Relaxed structures from a DFT study of the As vacancy at the As core of the 30° Shockley partial in GaAs (F-43m)

They can include metastable forms and reference structures, such as a clean host or a free molecule. Learned potentials proposed many of the starting structures, and made any amorphous part.

The defect in the dipole's cell (As287Ga288, charge -2, net moment 1 μB), relaxed in r2SCAN:
575
Lattice="21.4436 -19.6645 0.9696 20.3312 19.6645 -0.8532 0 0 16.0337" pbc="T T T"
As 12.495 9.39 -0.363
Ga 28.733 10.288 -0.282
As 17.189 6.122 -0.189
As 24.159 6.132 -0.154
Ga 19.509 6.936 -0.153
Ga 26.463 6.964 -0.205
As 19.491 9.391 -0.165
As 26.439 9.419 -0.207
Ga 14.826 10.204 -0.235
Ga 21.809 10.211 -0.156
As 14.855 12.668 -0.206
Ga 17.239 3.668 -0.123
Ga 24.219 3.677 -0.101
As 21.819 12.665 -0.12
Ga 17.187 13.481 -0.131
Ga 24.134 13.492 -0.148
As 24.181 15.938 -0.072
Ga 15.09 0.4 0.03
As 17.253 15.938 -0.043
Ga 19.588 16.768 -0.013
As 12.811 -0.432 0.087
Ga 12.9 -2.865 0.244
Ga 26.862 -2.863 0.233
As 31.643 -3.591 0.393
Ga 31.624 -6.077 0.493
Ga 10.649 -5.997 0.498
As 10.574 -3.515 0.547
As 8.389 -6.936 0.605
Ga 6.171 -2.914 0.723
Ga 33.999 -2.809 0.861
As 6.414 -0.472 0.871
Ga 4.115 0.394 0.98
As 41.216 -0.433 1.116
Ga 38.933 0.409 1.17
As 4.276 2.85 1.214
As 34.162 -0.364 1.281
Ga 6.662 3.569 1.325
As 6.671 6.06 1.397
Ga 34.489 3.759 1.505
As 34.525 6.204 1.534
Ga 8.997 6.895 1.554
Ga 11.329 10.237 1.614
As 11.332 2.623 1.682
As 32.19 3.003 1.673
As 13.655 6.058 1.713
Ga 29.909 7.026 1.67
As 29.89 9.468 1.693
Ga 13.652 3.566 1.785
Ga 27.68 3.691 1.847
As 27.625 6.15 1.788
Ga 15.984 6.903 1.798
As 15.988 9.372 1.781
As 22.976 9.404 1.843
Ga 18.315 10.197 1.836
Ga 25.288 10.244 1.806
As 25.295 12.701 1.843
As 30.044 -0.409 1.95
As 18.425 2.851 1.901
As 25.385 2.858 1.906
Ga 20.739 3.668 1.913
As 20.683 6.123 1.857
Ga 22.997 6.948 1.85
As 18.339 12.657 1.874
Ga 20.663 13.481 1.894
As 23.221 -0.425 2.041
Ga 18.536 0.399 2.046
Ga 25.519 0.403 2.003
As 20.723 15.937 1.979
Ga 23.053 16.763 1.959
As 16.23 -0.417 2.071
Ga 11.379 0.069 2.052
As 18.736 -16.791 2.211
Ga 21.056 -15.969 2.182
As 21.043 -3.691 2.181
Ga 16.364 -2.868 2.196
Ga 23.355 -2.878 2.186
As 21.115 -13.512 2.254
Ga 16.501 -12.663 2.31
Ga 23.44 -12.7 2.269
As 16.503 -10.214 2.33
As 23.457 -10.241 2.291
Ga 18.814 -9.406 2.288
Ga 25.787 -9.438 2.337
As 18.789 -6.954 2.266
As 25.774 -6.976 2.305
Ga 14.135 -6.108 2.336
Ga 21.101 -6.144 2.252
As 14.063 -3.665 2.274
As 28.054 -3.688 2.28
Ga 30.373 -2.824 2.317
Ga 11.854 -9.35 2.446
Ga 28.097 -6.147 2.375
Ga 32.169 0.661 2.373
As 30.454 -10.284 2.482
As 11.819 -6.889 2.454
As 32.793 -6.946 2.533
Ga 7.269 -6.088 2.63
Ga 9.495 -2.181 2.568
As 7.351 -3.634 2.709
Ga 35.133 -6.156 2.756
As 35.19 -3.696 2.843
Ga 37.548 -2.894 2.939
Ga 7.764 0.01 2.947
As 2.898 -0.437 2.953
Ga 0.601 0.405 3.02
As 37.786 -0.439 3.152
Ga 35.505 0.368 3.248
As 7.854 2.61 3.306
As 35.618 2.86 3.457
Ga 33.372 7.028 3.549
Ga 10.152 3.531 3.596
As 10.167 6.029 3.589
As 12.493 9.383 3.644
Ga 31.084 3.861 3.686
As 31.049 6.278 3.675
Ga 12.486 6.9 3.689
Ga 28.738 10.26 3.718
As 14.903 2.832 3.83
As 28.843 2.868 3.837
As 17.18 6.11 3.818
Ga 26.466 6.964 3.798
As 19.486 9.384 3.842
As 26.436 9.415 3.798
Ga 14.821 10.206 3.771
Ga 21.805 10.206 3.85
As 14.846 12.673 3.803
As 21.916 2.85 3.926
Ga 17.229 3.654 3.881
Ga 24.218 3.673 3.903
As 24.162 6.128 3.851
Ga 19.503 6.928 3.852
As 21.814 12.659 3.889
Ga 17.179 13.483 3.88
Ga 24.128 13.485 3.864
As 19.75 -0.422 4.04
As 26.632 -0.425 4.049
Ga 22.048 0.397 4.028
Ga 28.915 0.384 3.973
As 17.238 15.941 3.975
As 24.165 15.932 3.951
Ga 19.572 16.771 3.996
Ga 15.009 0.389 4.053
As 22.206 -16.796 4.175
Ga 17.584 -15.965 4.231
Ga 24.546 -15.984 4.186
As 17.562 -3.688 4.193
As 24.535 -3.703 4.212
Ga 19.865 -2.874 4.169
Ga 26.851 -2.872 4.247
As 12.689 -0.452 4.157
As 17.643 -13.506 4.296
As 24.601 -13.523 4.27
Ga 19.957 -12.691 4.264
Ga 26.944 -12.729 4.338
As 19.971 -10.233 4.287
Ga 15.344 -9.394 4.339
Ga 22.289 -9.422 4.289
As 22.271 -6.966 4.265
As 15.315 -6.949 4.318
Ga 24.592 -6.159 4.291
Ga 17.621 -6.138 4.266
Ga 12.908 -2.878 4.314
As 26.961 -10.257 4.354
As 13.033 -10.194 4.412
As 29.3 -6.95 4.406
As 31.658 -3.59 4.397
As 10.565 -3.534 4.447
Ga 29.291 -9.429 4.458
Ga 31.629 -6.077 4.498
Ga 10.638 -6.029 4.451
As 8.382 -6.96 4.608
Ga 6.148 -2.913 4.741
Ga 34.037 -2.847 4.853
As 6.335 -0.463 4.926
Ga 32.251 0.657 4.857
Ga 4.053 0.401 4.975
As 41.18 -0.428 5.12
Ga 38.886 0.41 5.197
As 4.261 2.854 5.216
As 34.37 -0.43 5.275
Ga 6.645 3.587 5.259
As 6.663 6.073 5.368
Ga 34.509 3.765 5.476
As 34.531 6.207 5.528
As 32.227 2.983 5.634
Ga 8.993 6.892 5.553
Ga 11.327 10.236 5.62
As 11.381 2.762 5.709
As 13.674 6.095 5.728
Ga 29.904 7.023 5.707
As 29.888 9.459 5.711
Ga 13.709 3.626 5.808
Ga 27.671 3.69 5.824
As 27.619 6.147 5.796
Ga 16.002 6.921 5.808
As 15.995 9.383 5.787
Ga 18.321 10.2 5.843
Ga 25.271 10.205 5.817
As 30.241 -0.351 5.944
As 18.431 2.847 5.902
As 25.377 2.855 5.913
Ga 20.741 3.663 5.918
As 20.679 6.116 5.863
Ga 22.991 6.934 5.855
As 22.961 9.385 5.85
As 25.26 12.65 5.857
As 18.339 12.657 5.879
Ga 20.661 13.481 5.901
As 16.288 -0.43 6.028
Ga 18.579 0.396 6.022
Ga 25.484 0.4 6.037
As 20.709 15.936 5.984
Ga 23.028 16.773 5.97
As 23.196 -0.429 6.057
As 18.723 -16.79 6.221
Ga 21.047 -15.968 6.189
As 21.04 -3.694 6.187
Ga 16.403 -2.879 6.194
Ga 23.351 -2.881 6.193
Ga 11.61 0.349 6.244
As 21.11 -13.51 6.261
Ga 16.505 -12.661 6.311
Ga 23.436 -12.697 6.271
As 16.503 -10.214 6.333
As 23.457 -10.237 6.297
Ga 18.813 -9.407 6.293
Ga 25.788 -9.432 6.344
As 18.789 -6.956 6.271
As 25.78 -6.967 6.312
Ga 14.155 -6.16 6.334
Ga 21.1 -6.146 6.259
As 14.117 -3.719 6.271
As 28.076 -3.668 6.284
Ga 30.4 -2.787 6.315
Ga 11.867 -9.399 6.423
As 11.843 -6.954 6.399
Ga 28.107 -6.133 6.381
As 30.453 -10.286 6.487
As 32.788 -6.946 6.542
Ga 7.232 -6.196 6.647
Ga 9.538 -2.994 6.623
As 7.231 -3.768 6.731
Ga 35.127 -6.155 6.773
As 35.172 -3.693 6.876
Ga 37.523 -2.879 6.956
As 2.847 -0.427 6.951
Ga 0.57 0.411 7.012
Ga 7.336 0.391 7.013
As 37.702 -0.416 7.193
As 9.519 -0.621 7.296
Ga 35.409 0.453 7.329
As 7.765 2.818 7.326
As 35.595 2.915 7.478
Ga 10.156 3.57 7.638
As 10.157 6.058 7.605
Ga 33.372 7.003 7.554
Ga 31.084 3.736 7.673
As 31.069 6.188 7.674
Ga 12.487 6.915 7.703
As 12.493 9.394 7.653
Ga 28.726 10.235 7.734
As 14.949 2.839 7.841
As 28.813 2.886 7.836
As 17.195 6.123 7.827
Ga 26.458 6.941 7.81
As 26.429 9.39 7.809
Ga 14.826 10.206 7.78
As 14.851 12.668 7.809
Ga 28.997 0.441 7.909
As 21.915 2.846 7.935
Ga 17.258 3.67 7.89
Ga 24.218 3.669 7.913
As 24.153 6.121 7.861
Ga 19.514 6.935 7.861
As 19.488 9.389 7.851
Ga 21.805 10.205 7.86
As 21.806 12.658 7.899
Ga 17.182 13.482 7.884
Ga 24.118 13.479 7.874
As 26.698 -0.414 8.027
Ga 15.208 0.396 8.045
Ga 22.035 0.392 8.045
As 17.239 15.938 7.972
As 24.141 15.929 7.956
Ga 19.569 16.771 8.003
As 12.964 -0.47 8.131
As 19.741 -0.424 8.053
As 22.197 -16.791 8.18
Ga 17.58 -15.956 8.245
Ga 24.536 -15.972 8.193
As 17.572 -3.695 8.205
As 24.541 -3.695 8.219
Ga 19.871 -2.876 8.18
Ga 26.859 -2.864 8.248
As 17.637 -13.498 8.307
As 24.595 -13.515 8.275
Ga 19.953 -12.686 8.273
Ga 26.942 -12.739 8.337
As 19.969 -10.229 8.297
Ga 22.288 -9.419 8.296
As 15.319 -6.969 8.332
As 22.272 -6.962 8.273
Ga 24.595 -6.153 8.298
Ga 17.623 -6.146 8.275
Ga 12.986 -2.929 8.29
As 26.961 -10.263 8.357
As 13.028 -10.216 8.42
Ga 15.341 -9.415 8.351
As 29.296 -6.95 8.414
As 31.643 -3.589 8.408
Ga 29.289 -9.43 8.463
Ga 10.734 -6.293 8.476
Ga 31.624 -6.075 8.508
As 10.753 -3.892 8.495
As 8.395 -7.002 8.621
Ga 6.113 -2.903 8.756
Ga 34 -2.806 8.877
As 6.154 -0.439 8.96
Ga 3.914 0.422 9.01
As 41.187 -0.429 9.12
Ga 38.911 0.413 9.178
As 4.226 2.869 9.237
As 34.167 -0.361 9.297
Ga 6.6 3.65 9.323
As 6.647 6.115 9.402
Ga 34.487 3.766 9.525
As 34.518 6.213 9.557
Ga 8.99 6.911 9.575
Ga 11.329 10.245 9.63
As 11.435 2.79 9.703
As 32.189 3.004 9.692
As 13.691 6.118 9.733
Ga 29.908 7.002 9.688
As 29.895 9.435 9.71
As 9.59 -0.631 9.846
Ga 13.746 3.657 9.809
As 27.621 6.135 9.806
Ga 16.016 6.937 9.817
As 16 9.395 9.798
Ga 25.275 10.209 9.822
As 18.442 2.852 9.916
As 25.381 2.852 9.923
Ga 20.748 3.668 9.929
Ga 27.677 3.68 9.864
As 20.684 6.121 9.873
Ga 22.995 6.937 9.867
As 22.965 9.389 9.859
Ga 18.324 10.208 9.853
As 18.336 12.664 9.891
As 25.271 12.656 9.857
Ga 20.656 13.483 9.912
As 30.045 -0.407 9.968
Ga 25.516 0.398 10.021
As 20.698 15.937 9.996
Ga 23.014 16.77 9.981
As 16.329 -0.427 10.079
As 23.217 -0.428 10.059
Ga 11.79 0.371 10.084
Ga 18.606 0.401 10.056
As 18.725 -16.788 10.226
Ga 21.043 -15.962 10.196
As 21.043 -3.692 10.201
Ga 16.424 -2.879 10.211
Ga 23.355 -2.881 10.204
As 21.108 -13.506 10.269
Ga 16.498 -12.665 10.33
Ga 23.434 -12.694 10.282
As 23.453 -10.236 10.305
Ga 18.811 -9.408 10.306
Ga 25.784 -9.437 10.35
As 18.787 -6.956 10.286
As 25.772 -6.975 10.32
Ga 14.169 -6.167 10.35
Ga 21.101 -6.146 10.27
As 14.141 -3.72 10.293
As 28.052 -3.686 10.297
Ga 30.372 -2.823 10.334
As 16.499 -10.217 10.352
Ga 28.096 -6.146 10.392
Ga 32.172 0.661 10.392
As 30.452 -10.272 10.499
Ga 11.888 -9.455 10.466
As 11.885 -7.032 10.477
As 32.793 -6.94 10.549
Ga 9.581 -3.022 10.454
Ga 7.245 -6.185 10.644
As 7.258 -3.748 10.71
Ga 35.134 -6.153 10.772
As 35.188 -3.693 10.861
Ga 7.503 0.352 10.904
Ga 37.545 -2.89 10.959
As 2.78 -0.43 10.99
Ga 0.516 0.415 11.049
As 37.789 -0.435 11.176
Ga 35.508 0.372 11.269
As 7.816 2.792 11.313
As 35.615 2.865 11.478
Ga 10.192 3.564 11.646
As 10.17 6.057 11.606
Ga 33.373 7.025 11.591
Ga 31.083 3.859 11.709
As 31.048 6.275 11.701
Ga 12.494 6.922 11.711
As 12.496 9.4 11.661
Ga 28.738 10.235 11.734
As 14.947 2.848 11.85
As 17.197 6.125 11.836
Ga 26.464 6.953 11.817
As 26.434 9.401 11.815
Ga 14.827 10.216 11.79
As 14.847 12.681 11.822
As 21.916 2.849 11.947
As 28.841 2.866 11.858
Ga 17.257 3.67 11.899
Ga 24.217 3.67 11.923
As 24.16 6.124 11.87
Ga 19.515 6.937 11.871
As 19.492 9.392 11.859
Ga 21.809 10.21 11.868
As 21.815 12.663 11.903
Ga 17.18 13.487 11.901
Ga 24.129 13.487 11.876
As 24.168 15.937 11.947
Ga 15.141 0.398 12.048
Ga 28.913 0.383 11.993
As 17.236 15.944 11.995
Ga 19.569 16.774 12.022
As 12.874 -0.441 12.129
As 19.761 -0.421 12.077
As 26.628 -0.426 12.069
Ga 22.055 0.396 12.056
As 22.181 -16.788 12.194
Ga 24.518 -15.964 12.213
As 17.573 -3.69 12.23
As 24.533 -3.704 12.233
Ga 19.874 -2.873 12.196
Ga 17.581 -15.963 12.253
As 17.641 -13.503 12.318
As 24.589 -13.508 12.29
Ga 19.956 -12.689 12.285
As 19.968 -10.231 12.309
Ga 22.288 -9.422 12.309
As 22.268 -6.966 12.285
Ga 24.592 -6.161 12.311
Ga 17.625 -6.14 12.293
Ga 12.96 -2.895 12.276
Ga 26.849 -2.872 12.266
Ga 26.929 -12.712 12.365
As 26.958 -10.245 12.374
Ga 15.344 -9.401 12.369
As 15.321 -6.957 12.358
As 29.3 -6.946 12.424
As 31.658 -3.588 12.415
As 13.033 -10.199 12.48
Ga 29.291 -9.424 12.478
Ga 10.717 -6.19 12.472
Ga 31.629 -6.074 12.516
As 10.698 -3.765 12.473
As 8.404 -6.993 12.619
Ga 6.146 -2.883 12.752
Ga 34.038 -2.846 12.872
As 6.259 -0.426 12.892
Ga 32.253 0.656 12.877
Ga 3.995 0.406 12.968
As 41.17 -0.427 13.173
Ga 38.88 0.409 13.235
As 4.243 2.86 13.228
As 34.374 -0.429 13.296
Ga 6.618 3.625 13.31
As 6.656 6.099 13.398
Ga 34.509 3.766 13.504
As 34.532 6.208 13.566
Ga 8.997 6.898 13.58
Ga 11.328 10.241 13.641
As 9.454 -0.563 13.689
As 11.424 2.783 13.716
As 32.227 2.983 13.656
As 13.689 6.117 13.741
Ga 29.904 7.033 13.731
As 29.888 9.471 13.74
Ga 13.726 3.653 13.814
Ga 27.671 3.694 13.845
As 27.62 6.152 13.817
Ga 16.012 6.936 13.823
As 16.002 9.396 13.804
Ga 25.276 10.216 13.83
As 18.433 2.852 13.929
As 25.377 2.858 13.934
Ga 20.743 3.667 13.94
As 20.683 6.121 13.883
Ga 22.994 6.939 13.874
As 22.967 9.391 13.868
Ga 18.328 10.208 13.861
As 18.347 12.664 13.897
As 25.273 12.662 13.863
Ga 20.67 13.487 13.918
As 30.241 -0.351 13.963
As 20.728 15.941 14
Ga 23.053 16.775 13.981
As 16.285 -0.419 14.082
As 23.194 -0.428 14.087
Ga 11.625 0.335 14.095
Ga 18.577 0.401 14.061
Ga 25.482 0.402 14.06
As 18.721 -16.789 14.243
Ga 21.043 -15.966 14.215
As 21.039 -3.692 14.217
Ga 16.392 -2.869 14.222
Ga 23.351 -2.88 14.217
As 21.109 -13.509 14.284
Ga 16.506 -12.659 14.338
Ga 23.436 -12.696 14.3
As 23.458 -10.236 14.319
Ga 18.813 -9.405 14.318
As 18.787 -6.953 14.301
As 25.782 -6.969 14.334
Ga 21.1 -6.145 14.283
As 14.101 -3.695 14.297
As 28.076 -3.668 14.302
Ga 30.4 -2.787 14.334
As 16.502 -10.21 14.365
Ga 25.789 -9.434 14.371
Ga 14.144 -6.136 14.36
Ga 28.107 -6.133 14.4
As 30.454 -10.281 14.507
Ga 11.859 -9.361 14.496
As 11.828 -6.907 14.519
Ga 9.547 -2.839 14.471
As 32.79 -6.943 14.561
Ga 7.246 -6.169 14.637
As 7.272 -3.745 14.703
Ga 35.129 -6.153 14.793
As 35.174 -3.692 14.897
Ga 7.588 0.351 14.905
Ga 37.527 -2.881 14.979
As 2.901 -0.429 14.996
Ga 0.611 0.407 15.055
As 37.704 -0.42 15.227
As 7.799 2.796 15.321
Ga 35.411 0.448 15.354
As 35.6 2.908 15.498
As 10.167 6.045 15.619
Ga 33.368 7.022 15.588
Ga 10.166 3.548 15.652
Ga 31.085 3.743 15.692
As 31.069 6.197 15.696
Ga 12.486 6.91 15.72
Ga 28.999 0.444 15.927
As 14.925 2.843 15.856
As 28.815 2.891 15.855
As 26.701 -0.412 16.046
As 21.915 2.851 15.957
As 19.724 -0.419 16.092
Ga 22.023 0.397 16.074
As 22.21 -16.793 16.201
Ga 24.551 -15.981 16.219
As 17.552 -3.683 16.238
As 24.544 -3.695 16.238
Ga 19.857 -2.871 16.205
Ga 17.583 -15.959 16.267
As 17.642 -13.5 16.328
As 24.603 -13.522 16.3
Ga 19.957 -12.687 16.295
As 19.973 -10.231 16.317
Ga 22.291 -9.419 16.318
As 22.275 -6.962 16.292
Ga 24.597 -6.152 16.318
Ga 17.612 -6.134 16.3
Ga 26.951 -12.75 16.38
As 26.965 -10.271 16.386
Ga 15.336 -9.39 16.376
As 29.297 -6.952 16.433
As 15.304 -6.942 16.364
As 13.023 -10.19 16.471
Ga 29.291 -9.432 16.486
